Relaxed surfaces of WTa7Ge16 (P222)

Miller indices refer to the conventional cell with roughly a = 8.8 Å, b = 4.9 Å, c = 8.8 Å. A slab's termination, or an adsorbate's site, needn't be the most stable one. Unless it was free, the lattice is the bulk crystal's, which may come from another functional.

A (311) slab (48 Ge, 21 Ta and 3 W atoms), relaxed in RPBE with the first 24 atoms held:
72
Lattice="10.2757 0 0 2.9029 15.8839 0 0 0 20.5799" pbc="T T F"
Ge 3.799 1.146 9.909
Ge 8.934 1.15 9.912
Ge 5.272 9.083 9.915
Ge 10.365 9.088 9.918
Ta 2.576 3.74 9.971
Ta 7.7 3.76 9.984
Ge 1.331 6.335 10.033
Ta 4.027 11.678 9.976
Ta 9.151 11.698 9.99
Ge 2.793 14.287 10.049
Ge 6.487 6.369 10.056
Ge 7.928 14.292 10.052
Ge 3.909 6.03 10.519
Ge 9.047 6.024 10.529
Ge 5.36 13.964 10.532
Ge 10.498 13.963 10.532
Ta 1.229 0.684 10.595
Ta 6.367 0.684 10.595
Ta 2.68 8.626 10.595
W 7.818 8.626 10.595
Ge 5.138 3.289 10.658
Ge 10.276 3.288 10.658
Ge 6.589 11.228 10.662
Ge 11.727 11.222 10.671
Ge 3.926 2.585 7.369
Ge 9.068 2.619 7.429
Ge 5.394 10.508 7.385
Ge 10.533 10.505 7.398
Ge 3.983 13.218 7.448
Ge 2.481 5.257 7.463
Ge 7.702 5.262 7.467
Ge 9.126 13.206 7.452
Ge 4.038 7.431 7.711
Ge 5.464 15.383 7.717
Ge 10.605 15.382 7.693
Ta 5.138 0.027 7.835
Ta 10.273 0.032 7.838
Ge 9.197 7.396 7.767
Ta 1.473 7.973 7.853
Ta 6.618 7.967 7.858
Ge 1.32 2.324 8.035
Ge 6.449 2.328 8.023
Ge 7.918 10.242 8.046
Ge 2.781 10.261 8.011
Ta 5.135 4.888 8.29
W 10.252 4.892 8.341
Ta 6.59 12.822 8.291
Ta 11.732 12.831 8.282
Ta 5.231 7.489 12.287
Ta 10.378 7.479 12.291
Ta 6.704 15.439 12.283
Ta 11.842 15.431 12.292
Ge 2.476 2.121 12.549
Ge 9.041 10.022 12.544
Ge 7.626 2.105 12.554
Ge 3.935 10.055 12.554
W 5.218 12.306 12.63
Ta 3.797 4.413 12.734
Ta 8.934 4.404 12.72
Ta 10.36 12.327 12.732
Ge 6.368 4.934 12.838
Ge 7.765 12.847 12.813
Ge 2.685 12.857 12.825
Ge 1.229 4.932 12.872
Ge 2.703 7.107 13.132
Ge 7.836 7.143 13.099
Ge 4.192 14.985 13.117
Ge 9.296 15.038 13.118
Ge 10.142 1.841 13.211
Ge 5.007 1.855 13.177
Ge 6.455 9.827 13.199
Ge 11.59 9.806 13.17

A (311) slab (48 Ge, 21 Ta and 3 W atoms), relaxed in RPBE with the first 36 atoms held:
72
Lattice="10.2757 0 0 2.9029 15.8839 0 0 0 20.5799" pbc="T T F"
Ge 3.926 2.585 6.119
Ge 5.394 10.508 6.135
Ge 10.533 10.505 6.148
Ge 9.068 2.619 6.179
Ge 2.481 5.257 6.213
Ge 7.702 5.262 6.217
Ge 3.983 13.218 6.198
Ge 9.126 13.206 6.202
Ge 10.605 15.382 6.443
Ge 4.038 7.431 6.461
Ge 9.197 7.396 6.517
Ge 5.464 15.383 6.467
Ta 5.138 0.027 6.585
Ta 10.273 0.032 6.588
Ta 1.473 7.973 6.603
Ta 6.618 7.967 6.608
Ge 1.32 2.324 6.785
Ge 6.449 2.328 6.773
Ge 7.918 10.242 6.796
Ge 2.781 10.261 6.761
Ta 5.135 4.888 7.04
Ta 6.59 12.822 7.041
Ta 11.732 12.831 7.032
W 10.252 4.892 7.091
Ge 3.799 1.146 8.659
Ge 8.934 1.15 8.662
Ta 2.576 3.74 8.721
Ta 7.7 3.76 8.734
Ge 5.272 9.083 8.665
Ge 10.365 9.088 8.668
Ta 4.027 11.678 8.726
Ta 9.151 11.698 8.74
Ge 1.331 6.335 8.783
Ge 6.487 6.369 8.806
Ge 2.793 14.287 8.799
Ge 7.928 14.292 8.802
Ta 1.205 0.698 9.246
Ta 6.342 0.699 9.228
Ge 3.869 6.039 9.228
Ge 9.015 6.071 9.207
Ta 2.646 8.629 9.202
W 7.796 8.619 9.157
Ge 5.324 13.977 9.236
Ge 10.464 13.995 9.233
Ge 5.151 3.281 9.422
Ge 10.286 3.296 9.389
Ge 6.614 11.202 9.407
Ge 11.737 11.217 9.406
Ta 5.192 7.484 11.017
Ta 10.344 7.473 11.022
Ta 6.669 15.431 11.013
Ta 11.815 15.426 11.024
Ge 2.446 2.098 11.282
Ge 7.592 2.079 11.285
Ge 3.886 10.019 11.286
Ge 8.989 9.989 11.271
W 5.175 12.288 11.334
Ta 3.759 4.412 11.449
Ta 8.893 4.409 11.414
Ta 10.316 12.319 11.43
Ge 1.188 4.932 11.608
Ge 6.33 4.942 11.583
Ge 2.646 12.857 11.566
Ge 7.724 12.852 11.553
Ge 2.66 7.131 11.815
Ge 7.798 7.176 11.771
Ge 4.157 15.009 11.819
Ge 9.264 15.069 11.809
Ge 4.977 1.86 11.92
Ge 10.114 1.85 11.934
Ge 11.545 9.82 11.895
Ge 6.395 9.864 11.958

A (311) slab (48 Ge, 21 Ta and 3 W atoms), relaxed in RPBE with the first 36 atoms held:
72
Lattice="10.2757 0 0 2.9029 15.8839 0 0 0 20.5799" pbc="T T F"
Ge 10.142 1.841 6.119
Ge 6.455 9.827 6.131
Ge 5.007 1.855 6.153
Ge 2.703 7.107 6.197
Ge 7.836 7.143 6.231
Ge 11.59 9.806 6.159
Ge 4.192 14.985 6.213
Ge 9.296 15.038 6.212
Ge 1.229 4.932 6.457
Ge 6.368 4.934 6.492
Ge 7.765 12.847 6.517
Ge 2.685 12.857 6.505
Ta 3.797 4.413 6.596
Ta 8.934 4.404 6.61
Ta 10.36 12.327 6.598
W 5.218 12.306 6.7
Ge 2.476 2.121 6.781
Ge 7.626 2.105 6.776
Ge 9.041 10.022 6.786
Ge 3.935 10.055 6.776
Ta 5.231 7.489 7.043
Ta 10.378 7.479 7.039
Ta 6.704 15.439 7.047
Ta 11.842 15.431 7.038
Ta 1.229 0.684 8.735
Ta 6.367 0.684 8.735
Ge 5.138 3.289 8.672
Ge 10.276 3.288 8.671
Ta 2.68 8.626 8.735
W 7.818 8.626 8.735
Ge 6.589 11.228 8.668
Ge 11.727 11.222 8.659
Ge 3.909 6.03 8.811
Ge 9.047 6.024 8.801
Ge 5.36 13.964 8.798
Ge 10.498 13.963 8.798
Ta 2.597 3.733 9.198
Ta 7.723 3.735 9.212
Ge 1.368 6.315 9.203
Ge 6.522 6.331 9.201
Ta 4.052 11.684 9.218
Ta 9.185 11.678 9.226
Ge 2.825 14.27 9.244
Ge 7.97 14.272 9.243
Ge 3.786 1.157 9.427
Ge 8.922 1.156 9.416
Ge 5.249 9.099 9.415
Ge 10.339 9.086 9.441
Ta 5.18 4.899 11.017
W 10.306 4.901 10.957
Ta 6.624 12.832 11.025
Ta 11.764 12.837 11.033
Ge 1.368 2.36 11.269
Ge 6.489 2.359 11.289
Ge 2.822 10.293 11.298
Ge 7.962 10.282 11.28
Ta 1.533 7.968 11.418
Ta 6.686 7.973 11.399
Ta 0.039 0.043 11.45
Ta 5.179 0.036 11.458
Ge 4.099 7.434 11.601
Ge 9.261 7.384 11.588
Ge 5.503 15.379 11.611
Ge 10.646 15.382 11.627
Ge 2.533 5.227 11.773
Ge 7.752 5.231 11.782
Ge 4.02 13.191 11.827
Ge 9.165 13.18 11.822
Ge 3.962 2.58 11.944
Ge 9.111 2.616 11.881
Ge 5.433 10.492 11.927
Ge 10.58 10.486 11.936

A (311) slab with H added as an adsorbate (48 Ge, 1 H, 21 Ta and 3 W atoms), relaxed in RPBE with the first 36 atoms held:
73
Lattice="10.2757 0 0 2.9029 15.8839 0 0 0 20.5799" pbc="T T F"
Ge 3.926 2.585 6.119
Ge 5.394 10.508 6.135
Ge 10.533 10.505 6.148
Ge 9.068 2.619 6.179
Ge 2.481 5.257 6.213
Ge 7.702 5.262 6.217
Ge 3.983 13.218 6.198
Ge 9.126 13.206 6.202
Ge 10.605 15.382 6.443
Ge 4.038 7.431 6.461
Ge 9.197 7.396 6.517
Ge 5.464 15.383 6.467
Ta 5.138 0.027 6.585
Ta 10.273 0.032 6.588
Ta 1.473 7.973 6.603
Ta 6.618 7.967 6.608
Ge 1.32 2.324 6.785
Ge 6.449 2.328 6.773
Ge 7.918 10.242 6.796
Ge 2.781 10.261 6.761
Ta 5.135 4.888 7.04
Ta 6.59 12.822 7.041
Ta 11.732 12.831 7.032
W 10.252 4.892 7.091
Ge 3.799 1.146 8.659
Ge 8.934 1.15 8.662
Ta 2.576 3.74 8.721
Ta 7.7 3.76 8.734
Ge 5.272 9.083 8.665
Ge 10.365 9.088 8.668
Ta 4.027 11.678 8.726
Ta 9.151 11.698 8.74
Ge 1.331 6.335 8.783
Ge 6.487 6.369 8.806
Ge 2.793 14.287 8.799
Ge 7.928 14.292 8.802
Ta 1.205 0.702 9.237
Ta 6.342 0.697 9.237
Ge 3.868 6.039 9.237
Ge 9.015 6.07 9.217
Ta 2.647 8.635 9.222
W 7.799 8.622 9.165
Ge 10.462 13.991 9.241
Ge 5.313 13.974 9.272
Ge 5.149 3.281 9.422
Ge 10.285 3.295 9.388
Ge 6.614 11.216 9.435
Ge 11.743 11.224 9.403
Ta 5.207 7.49 11.016
Ta 10.365 7.475 11.019
Ta 6.682 15.437 11.022
Ta 11.825 15.425 11.025
Ge 2.453 2.101 11.276
Ge 7.598 2.084 11.284
Ge 3.91 10.036 11.292
Ge 9.008 9.996 11.277
Ta 8.909 4.409 11.422
Ta 10.349 12.33 11.445
Ta 3.773 4.41 11.461
W 5.225 12.298 11.464
Ge 1.206 4.94 11.613
Ge 6.344 4.942 11.586
Ge 2.693 12.845 11.583
Ge 7.749 12.856 11.646
Ge 2.68 7.139 11.828
Ge 7.815 7.184 11.765
Ge 4.16 15.042 11.817
Ge 9.277 15.065 11.809
Ge 10.123 1.85 11.925
Ge 4.981 1.861 11.928
Ge 11.568 9.82 11.891
Ge 6.434 9.849 11.961
H 4.996 12.126 13.189

A (311) slab with H added as an adsorbate (48 Ge, 1 H, 21 Ta and 3 W atoms), relaxed in RPBE with the first 36 atoms held:
73
Lattice="10.2757 0 0 2.9029 15.8839 0 0 0 20.5799" pbc="T T F"
Ge 10.142 1.841 6.119
Ge 6.455 9.827 6.131
Ge 5.007 1.855 6.153
Ge 2.703 7.107 6.197
Ge 7.836 7.143 6.231
Ge 11.59 9.806 6.159
Ge 4.192 14.985 6.213
Ge 9.296 15.038 6.212
Ge 1.229 4.932 6.457
Ge 6.368 4.934 6.492
Ge 7.765 12.847 6.517
Ge 2.685 12.857 6.505
Ta 3.797 4.413 6.596
Ta 8.934 4.404 6.61
Ta 10.36 12.327 6.598
W 5.218 12.306 6.7
Ge 2.476 2.121 6.781
Ge 7.626 2.105 6.776
Ge 9.041 10.022 6.786
Ge 3.935 10.055 6.776
Ta 5.231 7.489 7.043
Ta 10.378 7.479 7.039
Ta 6.704 15.439 7.047
Ta 11.842 15.431 7.038
Ta 1.229 0.684 8.735
Ta 6.367 0.684 8.735
Ge 5.138 3.289 8.672
Ge 10.276 3.288 8.671
Ta 2.68 8.626 8.735
W 7.818 8.626 8.735
Ge 6.589 11.228 8.668
Ge 11.727 11.222 8.659
Ge 3.909 6.03 8.811
Ge 9.047 6.024 8.801
Ge 5.36 13.964 8.798
Ge 10.498 13.963 8.798
Ta 2.595 3.734 9.204
Ta 7.727 3.731 9.218
Ge 1.37 6.318 9.21
Ge 6.534 6.335 9.233
Ta 4.049 11.681 9.229
Ta 9.182 11.669 9.253
Ge 2.825 14.269 9.25
Ge 7.972 14.273 9.251
Ge 3.786 1.158 9.429
Ge 8.922 1.157 9.419
Ge 5.259 9.087 9.448
Ge 10.33 9.082 9.435
Ta 5.16 4.899 11.022
W 10.29 4.897 10.951
Ta 6.61 12.82 11.015
Ta 11.746 12.832 11.034
Ge 1.357 2.357 11.263
Ge 6.481 2.357 11.287
Ge 7.932 10.238 11.267
Ge 2.8 10.275 11.29
Ta 1.48 7.956 11.435
Ta 0.026 0.04 11.458
Ta 5.166 0.033 11.467
Ge 9.195 7.392 11.574
Ta 6.612 7.943 11.571
Ge 5.49 15.368 11.613
Ge 10.632 15.374 11.637
Ge 4.038 7.412 11.686
Ge 2.508 5.214 11.775
Ge 7.737 5.213 11.778
Ge 4.007 13.172 11.829
Ge 9.145 13.178 11.832
Ge 9.106 2.617 11.896
Ge 5.394 10.502 11.942
Ge 10.554 10.49 11.932
Ge 3.955 2.574 11.956
H 6.963 8.218 13.32

A (311) slab with N added as an adsorbate (48 Ge, 1 N, 21 Ta and 3 W atoms), relaxed in RPBE with the first 36 atoms held:
73
Lattice="10.2757 0 0 2.9029 15.8839 0 0 0 20.5799" pbc="T T F"
Ge 3.926 2.585 6.119
Ge 5.394 10.508 6.135
Ge 10.533 10.505 6.148
Ge 9.068 2.619 6.179
Ge 2.481 5.257 6.213
Ge 7.702 5.262 6.217
Ge 3.983 13.218 6.198
Ge 9.126 13.206 6.202
Ge 10.605 15.382 6.443
Ge 4.038 7.431 6.461
Ge 9.197 7.396 6.517
Ge 5.464 15.383 6.467
Ta 5.138 0.027 6.585
Ta 10.273 0.032 6.588
Ta 1.473 7.973 6.603
Ta 6.618 7.967 6.608
Ge 1.32 2.324 6.785
Ge 6.449 2.328 6.773
Ge 7.918 10.242 6.796
Ge 2.781 10.261 6.761
Ta 5.135 4.888 7.04
Ta 6.59 12.822 7.041
Ta 11.732 12.831 7.032
W 10.252 4.892 7.091
Ge 3.799 1.146 8.659
Ge 8.934 1.15 8.662
Ta 2.576 3.74 8.721
Ta 7.7 3.76 8.734
Ge 5.272 9.083 8.665
Ge 10.365 9.088 8.668
Ta 4.027 11.678 8.726
Ta 9.151 11.698 8.74
Ge 1.331 6.335 8.783
Ge 6.487 6.369 8.806
Ge 2.793 14.287 8.799
Ge 7.928 14.292 8.802
Ta 1.215 0.696 9.216
Ta 6.365 0.688 9.221
Ge 3.871 6.039 9.23
Ge 9.016 6.069 9.22
Ta 2.644 8.625 9.208
W 7.8 8.635 9.182
Ge 5.323 13.962 9.217
Ge 10.478 13.987 9.205
Ge 5.15 3.269 9.439
Ge 10.285 3.29 9.393
Ge 6.622 11.192 9.385
Ge 11.736 11.216 9.393
Ta 5.209 7.486 11.022
Ta 10.361 7.495 11.022
Ta 6.583 15.422 11.013
Ta 11.762 15.328 11.14
Ge 2.412 2.092 11.274
Ge 7.549 2.108 11.298
Ge 3.92 9.982 11.298
Ge 9.031 10.018 11.299
W 5.236 12.266 11.333
Ta 8.898 4.387 11.422
Ge 2.75 12.721 11.437
Ta 3.758 4.419 11.457
Ta 10.394 12.447 11.49
Ge 7.746 12.824 11.491
Ge 1.188 4.944 11.609
Ge 6.333 4.96 11.584
Ge 2.672 7.128 11.818
Ge 7.818 7.176 11.781
Ge 4.134 14.981 11.839
Ge 9.028 15.291 11.833
Ge 10.08 1.846 11.936
Ge 6.437 9.842 11.948
Ge 11.57 9.826 11.932
Ge 4.888 1.945 12.056
N 10.588 14.323 12.434

A (311) slab with N added as an adsorbate (48 Ge, 1 N, 21 Ta and 3 W atoms), relaxed in RPBE with the first 36 atoms held:
73
Lattice="10.2757 0 0 2.9029 15.8839 0 0 0 20.5799" pbc="T T F"
Ge 10.142 1.841 6.119
Ge 6.455 9.827 6.131
Ge 5.007 1.855 6.153
Ge 2.703 7.107 6.197
Ge 7.836 7.143 6.231
Ge 11.59 9.806 6.159
Ge 4.192 14.985 6.213
Ge 9.296 15.038 6.212
Ge 1.229 4.932 6.457
Ge 6.368 4.934 6.492
Ge 7.765 12.847 6.517
Ge 2.685 12.857 6.505
Ta 3.797 4.413 6.596
Ta 8.934 4.404 6.61
Ta 10.36 12.327 6.598
W 5.218 12.306 6.7
Ge 2.476 2.121 6.781
Ge 7.626 2.105 6.776
Ge 9.041 10.022 6.786
Ge 3.935 10.055 6.776
Ta 5.231 7.489 7.043
Ta 10.378 7.479 7.039
Ta 6.704 15.439 7.047
Ta 11.842 15.431 7.038
Ta 1.229 0.684 8.735
Ta 6.367 0.684 8.735
Ge 5.138 3.289 8.672
Ge 10.276 3.288 8.671
Ta 2.68 8.626 8.735
W 7.818 8.626 8.735
Ge 6.589 11.228 8.668
Ge 11.727 11.222 8.659
Ge 3.909 6.03 8.811
Ge 9.047 6.024 8.801
Ge 5.36 13.964 8.798
Ge 10.498 13.963 8.798
Ta 2.59 3.723 9.22
Ta 7.726 3.738 9.219
Ge 1.365 6.318 9.216
Ge 6.522 6.333 9.208
Ta 4.033 11.692 9.236
Ta 9.173 11.685 9.203
Ge 2.816 14.269 9.224
Ge 7.969 14.281 9.224
Ge 3.78 1.165 9.407
Ge 8.926 1.165 9.401
Ge 5.25 9.108 9.427
Ge 10.34 9.095 9.452
Ta 5.159 4.896 11.022
W 10.288 4.89 10.964
Ta 6.686 12.827 11.022
Ta 11.804 12.916 11.149
Ge 1.332 2.345 11.295
Ge 6.46 2.4 11.306
Ge 2.844 10.254 11.306
Ge 7.996 10.279 11.269
Ta 1.516 7.977 11.431
Ta 6.676 7.968 11.414
Ge 10.535 15.525 11.406
Ta 5.12 0.068 11.458
Ge 5.484 15.398 11.49
Ta 13.152 15.809 11.514
Ge 4.086 7.415 11.59
Ge 9.249 7.374 11.581
Ge 2.512 5.226 11.785
Ge 7.734 5.234 11.79
Ge 9.166 13.231 11.835
Ge 9.093 2.619 11.927
Ge 4.225 12.996 11.863
Ge 3.93 2.602 11.954
Ge 5.506 10.423 12.025
Ge 10.603 10.491 11.976
N 2.628 13.964 12.471

A (311) slab with N added as an adsorbate (48 Ge, 1 N, 21 Ta and 3 W atoms), relaxed in RPBE with the first 36 atoms held:
73
Lattice="10.2757 0 0 2.9029 15.8839 0 0 0 20.5799" pbc="T T F"
Ge 3.926 2.585 6.119
Ge 5.394 10.508 6.135
Ge 10.533 10.505 6.148
Ge 9.068 2.619 6.179
Ge 2.481 5.257 6.213
Ge 7.702 5.262 6.217
Ge 3.983 13.218 6.198
Ge 9.126 13.206 6.202
Ge 10.605 15.382 6.443
Ge 4.038 7.431 6.461
Ge 9.197 7.396 6.517
Ge 5.464 15.383 6.467
Ta 5.138 0.027 6.585
Ta 10.273 0.032 6.588
Ta 1.473 7.973 6.603
Ta 6.618 7.967 6.608
Ge 1.32 2.324 6.785
Ge 6.449 2.328 6.773
Ge 7.918 10.242 6.796
Ge 2.781 10.261 6.761
Ta 5.135 4.888 7.04
Ta 6.59 12.822 7.041
Ta 11.732 12.831 7.032
W 10.252 4.892 7.091
Ge 3.799 1.146 8.659
Ge 8.934 1.15 8.662
Ta 2.576 3.74 8.721
Ta 7.7 3.76 8.734
Ge 5.272 9.083 8.665
Ge 10.365 9.088 8.668
Ta 4.027 11.678 8.726
Ta 9.151 11.698 8.74
Ge 1.331 6.335 8.783
Ge 6.487 6.369 8.806
Ge 2.793 14.287 8.799
Ge 7.928 14.292 8.802
Ta 1.211 0.716 9.223
Ta 6.344 0.697 9.234
Ge 3.868 6.037 9.231
Ge 9.015 6.072 9.228
Ta 2.654 8.643 9.241
W 7.783 8.633 9.232
Ge 10.464 13.995 9.242
Ge 5.314 13.978 9.289
Ge 5.149 3.284 9.416
Ge 10.282 3.296 9.391
Ge 6.616 11.211 9.407
Ge 11.755 11.223 9.395
Ta 5.219 7.475 11.004
Ta 10.382 7.483 11.03
Ta 11.846 15.437 11.023
Ta 6.704 15.46 11.015
Ge 2.455 2.107 11.279
Ge 7.607 2.084 11.29
Ge 3.952 9.99 11.29
Ge 9.075 9.985 11.284
Ta 8.921 4.406 11.437
Ta 10.395 12.328 11.447
Ta 3.78 4.414 11.461
Ge 2.72 12.919 11.472
Ge 7.836 12.855 11.503
Ge 6.353 4.933 11.594
Ge 1.214 4.951 11.621
Ge 2.695 7.132 11.836
Ge 7.839 7.151 11.796
W 5.27 12.296 11.794
Ge 9.301 15.084 11.834
Ge 4.186 15.199 11.849
Ge 4.993 1.873 11.916
Ge 10.126 1.879 11.947
Ge 6.535 9.723 11.88
Ge 11.629 9.822 11.886
N 5.176 12.314 13.52
